Hexagonal SrSn3O4 from first principles

This crystal was derived from BaSn3O4 (P-62c; itself a constructed crystal) by replacing Ba by Sr.

HSE06: hybrid DFT (our DFT code), gave the structure
r2SCAN: meta-GGA DFT (our DFT code), relaxed for itself
DD-r2SCANH+SOC: dielectric-dependent hybrid DFT (our DFT code), at the HSE06 geometry

Computing times, on virtual CPUs of a shared AMD EPYC server
Method | k-points | One run
HSE06 (our DFT code) | 4×4×4 | 67 s on 4 CPUs
HSE06 (VASP) | 3×3×3 | not given
r2SCAN (our DFT code) | 4×4×4 | 49 s on 1 CPU
r2SCAN+D3(BJ)-ATM (our DFT code) | 4×4×4 | 32 s on 1 CPU
DD-r2SCANH+SOC (our DFT code) | 2×2×2 | 1.9 min on 4 CPUs
One run is the wall time to compute the 16-atom cell from scratch, at fixed geometry with those k-points, plus any analysis of its bands, orbitals and charges, which differs between methods. One run of DD-r2SCANH+SOC (our DFT code) leaves out the run for its permittivity. Semilocal runs correct the energies, forces and stresses of HSE06 (VASP) for a coarse k-mesh, and a single run's time leaves them out.

A machine-learned potential finds that this structure, once disturbed, distorts and gains at least 9 meV per atom. DD-r2SCANH is a dielectric-dependent global hybrid on r2SCAN, whose share of exact exchange is 1/ε∞. By the cell's electronic permittivity in r2SCAN, 1/ε∞ is 17.5%.

The crystal is hexagonal (P-62c). Its primitive cell in extended XYZ format, in Å:
16
Lattice="7.5076 0 0 -3.7538 6.5018 0 0 0 5.9779" pbc="T T T"
O 3.754 2.167 1.494
O 0 4.335 4.483
O 2.923 0 0
O 2.292 3.97 2.989
O -1.462 2.531 0
O 2.923 0 2.989
O 2.292 3.97 0
O -1.462 2.531 2.989
Sn 1.967 1.055 1.494
Sn 3.684 4.271 1.494
Sn 5.611 1.176 1.494
Sn -0.07 2.231 4.483
Sn 1.857 5.326 4.483
Sn -1.787 5.447 4.483
Sr 0 4.335 1.494
Sr 3.754 2.167 4.483

Property | Method and value
Band gap (eV) | HSE06 gives 2.39, r2SCAN gives 2.00, DD-r2SCANH+SOC gives 2.93
Formation energy (eV/atom) | HSE06 gives −1.660, r2SCAN gives −1.831
Volume per atom (Å³) | HSE06 gives 18.24, r2SCAN gives 18.18
Harmonic-mean electron mass (m_e) | r2SCAN gives 0.623

In HSE06 the gap is direct; the valence edge is mainly O p, Sn s and Sn p; the conduction edge is mainly Sn p and O p.

At 0 K, PBEsol in our DFT code finds it unstable, with imaginary vibration at the zone centre (down to 106i cm⁻¹).